Relaxed structures from a DFT study of ZrCl4 adsorbed on bare Rh(111)

They can include metastable forms and reference structures, such as a clean host or a free molecule. Learned potentials proposed many of the starting structures, and made any amorphous part.

A slab (Cl4Rh64Zr), relaxed in r2SCAN+rVV10 with the first 32 atoms held:
69
Lattice="10.7142 0 0 -5.3571 9.2788 0 0 0 27" pbc="T T F"
Rh 0 1.546 5
Rh 2.679 1.546 5
Rh 5.357 1.546 5
Rh 8.036 1.546 5
Rh -1.339 3.866 5
Rh 1.339 3.866 5
Rh 4.018 3.866 5
Rh 6.696 3.866 5
Rh -2.679 6.186 5
Rh 0 6.186 5
Rh 2.679 6.186 5
Rh 5.357 6.186 5
Rh -4.018 8.506 5
Rh -1.339 8.506 5
Rh 1.339 8.506 5
Rh 4.018 8.506 5
Rh 1.339 0.773 7.187
Rh 4.018 0.773 7.187
Rh 6.696 0.773 7.187
Rh 9.375 0.773 7.187
Rh 0 3.093 7.187
Rh 2.679 3.093 7.187
Rh 5.357 3.093 7.187
Rh 8.036 3.093 7.187
Rh -1.339 5.413 7.187
Rh 1.339 5.413 7.187
Rh 4.018 5.413 7.187
Rh 6.696 5.413 7.187
Rh -2.679 7.732 7.187
Rh 0 7.732 7.187
Rh 2.679 7.732 7.187
Rh 5.357 7.732 7.187
Rh 5.343 0 9.309
Rh 10.702 -0.001 9.344
Rh 1.331 2.327 9.334
Rh 4.017 2.326 9.338
Rh 6.698 2.313 9.332
Rh 9.369 2.32 9.334
Rh -2.68 4.645 9.326
Rh 2.671 4.645 9.33
Rh 5.348 4.647 9.329
Rh -1.33 6.959 9.344
Rh 6.687 6.961 9.331
Rh -2.679 9.275 9.334
Rh 2.682 9.274 9.338
Rh 0.001 4.659 9.357
Rh 1.34 6.952 9.375
Rh 3.997 6.975 9.38
Rh 2.673 1.547 11.483
Rh 0.005 1.56 11.479
Rh 5.346 1.554 11.489
Rh 8.017 1.573 11.492
Rh 1.335 3.843 11.481
Rh 4.025 3.84 11.482
Rh -1.351 3.859 11.478
Rh 6.695 3.867 11.477
Rh -2.702 6.186 11.478
Rh 5.385 6.18 11.48
Rh -4.01 8.511 11.481
Rh -1.359 8.534 11.484
Rh 1.306 8.559 11.508
Rh 2.716 6.142 11.572
Rh -0.039 6.177 11.587
Rh 4.035 8.521 11.581
Zr 1.7 7.843 13.802
Cl 2.935 5.622 13.92
Cl -0.371 6.369 13.96
Cl 4.036 8.842 13.962
Cl 6.149 0.199 15.253

A slab (Cl4Rh64Zr), relaxed in r2SCAN+rVV10 with the first 32 atoms held:
69
Lattice="10.7142 0 0 -5.3571 9.2788 0 0 0 27" pbc="T T F"
Rh 0 1.546 5
Rh 2.679 1.546 5
Rh 5.357 1.546 5
Rh 8.036 1.546 5
Rh -1.339 3.866 5
Rh 1.339 3.866 5
Rh 4.018 3.866 5
Rh 6.696 3.866 5
Rh -2.679 6.186 5
Rh 0 6.186 5
Rh 2.679 6.186 5
Rh 5.357 6.186 5
Rh -4.018 8.506 5
Rh -1.339 8.506 5
Rh 1.339 8.506 5
Rh 4.018 8.506 5
Rh 1.339 0.773 7.187
Rh 4.018 0.773 7.187
Rh 6.696 0.773 7.187
Rh 9.375 0.773 7.187
Rh 0 3.093 7.187
Rh 2.679 3.093 7.187
Rh 5.357 3.093 7.187
Rh 8.036 3.093 7.187
Rh -1.339 5.413 7.187
Rh 1.339 5.413 7.187
Rh 4.018 5.413 7.187
Rh 6.696 5.413 7.187
Rh -2.679 7.732 7.187
Rh 0 7.732 7.187
Rh 2.679 7.732 7.187
Rh 5.357 7.732 7.187
Rh 2.68 0.001 9.332
Rh 1.334 2.329 9.341
Rh 4.011 2.329 9.332
Rh 6.691 2.323 9.326
Rh 9.368 2.325 9.329
Rh -2.673 4.649 9.349
Rh -0.001 4.63 9.313
Rh 5.348 4.645 9.33
Rh -1.355 6.974 9.301
Rh 1.35 6.967 9.349
Rh 4.014 6.957 9.339
Rh 0 9.274 9.338
Rh 5.351 9.273 9.332
Rh 2.651 4.649 9.391
Rh -4.006 6.944 9.374
Rh 2.659 9.264 9.363
Rh -0.036 6.196 11.417
Rh -0.01 1.529 11.475
Rh 2.672 1.547 11.481
Rh 5.347 1.576 11.477
Rh 8.035 1.555 11.475
Rh -1.365 3.843 11.48
Rh 4.032 3.851 11.487
Rh 6.689 3.868 11.477
Rh 5.367 6.188 11.488
Rh -4.031 8.52 11.488
Rh -1.376 8.534 11.472
Rh 4.028 8.519 11.485
Rh 1.334 3.837 11.592
Rh -2.665 6.196 11.604
Rh 2.728 6.177 11.61
Rh 1.329 8.559 11.594
Zr 0.602 6.182 13.677
Cl 0.801 3.697 14.007
Cl -1.949 6.142 14.002
Cl 3.12 6.252 13.987
Cl 0.702 8.683 13.984

A slab (Cl4Rh64Zr), relaxed in r2SCAN+rVV10 with the first 32 atoms held:
69
Lattice="10.7142 0 0 -5.3571 9.2788 0 0 0 27" pbc="T T F"
Rh 0 1.546 5
Rh 2.679 1.546 5
Rh 5.357 1.546 5
Rh 8.036 1.546 5
Rh -1.339 3.866 5
Rh 1.339 3.866 5
Rh 4.018 3.866 5
Rh 6.696 3.866 5
Rh -2.679 6.186 5
Rh 0 6.186 5
Rh 2.679 6.186 5
Rh 5.357 6.186 5
Rh -4.018 8.506 5
Rh -1.339 8.506 5
Rh 1.339 8.506 5
Rh 4.018 8.506 5
Rh 1.339 0.773 7.187
Rh 4.018 0.773 7.187
Rh 6.696 0.773 7.187
Rh 9.375 0.773 7.187
Rh 0 3.093 7.187
Rh 2.679 3.093 7.187
Rh 5.357 3.093 7.187
Rh 8.036 3.093 7.187
Rh -1.339 5.413 7.187
Rh 1.339 5.413 7.187
Rh 4.018 5.413 7.187
Rh 6.696 5.413 7.187
Rh -2.679 7.732 7.187
Rh 0 7.732 7.187
Rh 2.679 7.732 7.187
Rh 5.357 7.732 7.187
Rh 5.344 0.006 9.339
Rh 8.038 0.004 9.332
Rh 1.327 2.328 9.314
Rh 4.032 2.333 9.335
Rh 9.374 2.312 9.348
Rh 0.001 4.633 9.328
Rh 2.673 4.634 9.34
Rh 8.022 4.636 9.33
Rh -1.349 6.967 9.326
Rh 1.336 6.964 9.329
Rh 4.016 6.966 9.329
Rh 6.685 6.97 9.348
Rh -2.685 9.27 9.314
Rh 0.017 0.017 9.403
Rh 6.674 2.309 9.368
Rh 5.332 4.631 9.368
Rh 2.676 1.55 11.424
Rh 8.027 1.547 11.487
Rh -1.367 3.887 11.479
Rh 1.305 3.905 11.482
Rh 6.695 3.874 11.489
Rh -2.681 6.166 11.478
Rh -0.013 6.189 11.475
Rh 2.66 6.216 11.477
Rh 5.351 6.191 11.478
Rh -1.326 8.476 11.478
Rh 1.344 8.495 11.476
Rh 3.996 8.501 11.491
Rh 5.379 1.535 11.584
Rh -0.043 1.568 11.598
Rh 4.006 3.909 11.585
Rh -4.024 8.475 11.594
Zr 2.544 1.506 13.723
Cl 5.012 0.992 13.994
Cl 0.1 2.064 14.018
Cl 3.223 3.944 13.954
Cl -3.479 8.369 14.013

A slab (Cl4Rh64Zr), relaxed in rev-vdW-DF2 with the first 32 atoms held:
69
Lattice="10.7806 0 0 -5.3903 9.3363 0 0 0 27.1674" pbc="T T F"
Rh 0 1.556 5.031
Rh 2.696 1.556 5.031
Rh 5.39 1.556 5.031
Rh 8.086 1.556 5.031
Rh -1.347 3.89 5.031
Rh 1.347 3.89 5.031
Rh 4.043 3.89 5.031
Rh 6.737 3.89 5.031
Rh -2.696 6.224 5.031
Rh 0 6.224 5.031
Rh 2.696 6.224 5.031
Rh 5.39 6.224 5.031
Rh -4.043 8.559 5.031
Rh -1.347 8.559 5.031
Rh 1.347 8.559 5.031
Rh 4.043 8.559 5.031
Rh 1.347 0.778 7.232
Rh 4.043 0.778 7.232
Rh 6.737 0.778 7.232
Rh 9.433 0.778 7.232
Rh 0 3.112 7.232
Rh 2.696 3.112 7.232
Rh 5.39 3.112 7.232
Rh 8.086 3.112 7.232
Rh -1.347 5.447 7.232
Rh 1.347 5.447 7.232
Rh 4.043 5.447 7.232
Rh 6.738 5.447 7.232
Rh -2.696 7.78 7.232
Rh 0 7.78 7.232
Rh 2.696 7.78 7.232
Rh 5.39 7.78 7.232
Rh 2.695 0.002 9.391
Rh 1.342 2.344 9.402
Rh 4.035 2.344 9.392
Rh 6.732 2.338 9.386
Rh 9.425 2.338 9.389
Rh -2.691 4.679 9.409
Rh -0.001 4.657 9.373
Rh 5.381 4.674 9.391
Rh -4.031 6.989 9.432
Rh -1.365 7.018 9.361
Rh 1.359 7.011 9.41
Rh 4.038 7.001 9.4
Rh 0.001 9.333 9.4
Rh 2.676 9.323 9.422
Rh 5.384 9.331 9.392
Rh 2.668 4.679 9.451
Rh -0.011 1.539 11.547
Rh 5.381 1.584 11.549
Rh 8.084 1.565 11.548
Rh -0.034 6.231 11.479
Rh -1.382 8.585 11.542
Rh 2.69 1.556 11.554
Rh -1.37 3.866 11.55
Rh 4.059 3.873 11.559
Rh 6.731 3.892 11.55
Rh 5.402 6.224 11.559
Rh -4.054 8.572 11.56
Rh 4.055 8.571 11.556
Rh 1.341 3.864 11.665
Rh -2.678 6.234 11.672
Rh 2.741 6.215 11.683
Rh 1.337 8.607 11.669
Zr 0.637 6.233 13.76
Cl 0.833 3.75 14.101
Cl -1.92 6.194 14.074
Cl 3.154 6.3 14.068
Cl 0.739 8.73 14.079

A slab (Cl4Rh64Zr), relaxed in vdW-DF2 with the first 32 atoms held:
69
Lattice="11.1738 0 0 -5.5869 9.6768 0 0 0 28.1583" pbc="T T F"
Rh 0 1.612 5.215
Rh 2.794 1.612 5.215
Rh 5.587 1.612 5.215
Rh 8.381 1.612 5.215
Rh -1.396 4.032 5.215
Rh 1.396 4.032 5.215
Rh 4.19 4.032 5.215
Rh 6.983 4.032 5.215
Rh -2.794 6.451 5.215
Rh 0 6.451 5.215
Rh 2.794 6.451 5.215
Rh 5.587 6.451 5.215
Rh -4.19 8.871 5.215
Rh -1.396 8.871 5.215
Rh 1.396 8.871 5.215
Rh 4.19 8.871 5.215
Rh 1.396 0.806 7.495
Rh 4.19 0.806 7.495
Rh 6.983 0.806 7.495
Rh 9.777 0.806 7.495
Rh 0 3.226 7.495
Rh 2.794 3.226 7.495
Rh 5.587 3.226 7.495
Rh 8.381 3.226 7.495
Rh -1.396 5.645 7.495
Rh 1.396 5.645 7.495
Rh 4.19 5.645 7.495
Rh 6.983 5.645 7.495
Rh -2.794 8.064 7.495
Rh 0 8.064 7.495
Rh 2.794 8.064 7.495
Rh 5.587 8.064 7.495
Rh 2.797 0.001 9.729
Rh 11.162 0.003 9.728
Rh -1.4 2.425 9.729
Rh 1.39 2.435 9.744
Rh 4.182 2.425 9.725
Rh 6.978 2.417 9.723
Rh -2.786 4.841 9.727
Rh 0.006 4.844 9.742
Rh 5.574 4.843 9.724
Rh -1.4 7.266 9.709
Rh 4.177 7.258 9.734
Rh 6.98 7.257 9.731
Rh 0.006 9.665 9.743
Rh 2.762 4.851 9.79
Rh 1.402 7.258 9.79
Rh 2.771 9.662 9.761
Rh -0.011 1.594 11.962
Rh 2.793 1.598 11.967
Rh 5.572 1.64 11.962
Rh 8.383 1.631 11.967
Rh -1.437 4.038 11.973
Rh 4.215 4.006 11.966
Rh 6.983 4.034 11.968
Rh -2.803 6.456 11.978
Rh 5.622 6.458 11.963
Rh -4.193 8.873 11.972
Rh -1.434 8.87 11.966
Rh 4.211 8.889 11.966
Rh 1.391 4.001 12.076
Rh 2.866 6.437 12.081
Rh -0.062 6.455 12.065
Rh 1.383 8.922 12.082
Zr 0.755 6.455 14.446
Cl 1.034 3.884 14.579
Cl 3.321 6.476 14.602
Cl 1.009 9.029 14.583
Cl -1.105 6.44 15.967
